Relaxed crystal structures

CuRuO4 (P2/c), relaxed in r2SCAN:
{"group": "P2/c", "cell": {"a": 4.439, "b": 5.509, "c": 4.92, "beta": 90.95}, "sites": [["Cu", "2e", 0, 0.1581, 0.25], ["Ru", "2f", 0.5, 0.6658, 0.25], ["O", "4g", 0.2412, 0.1161, 0.591], ["O", "4g", 0.2683, 0.3897, 0.0723]]}

CuRuO4 (Pnc2), no spin, relaxed in r2SCAN:
{"group": "Pnc2", "cell": {"a": 4.869, "b": 4.396, "c": 5.639}, "sites": [["Cu", "2a", 0, 0, 0], ["Ru", "2b", 0.5, 0, 0.3297], ["O", "4c", 0.1917, 0.2267, 0.2785], ["O", "4c", 0.3352, 0.7466, 0.5545]]}
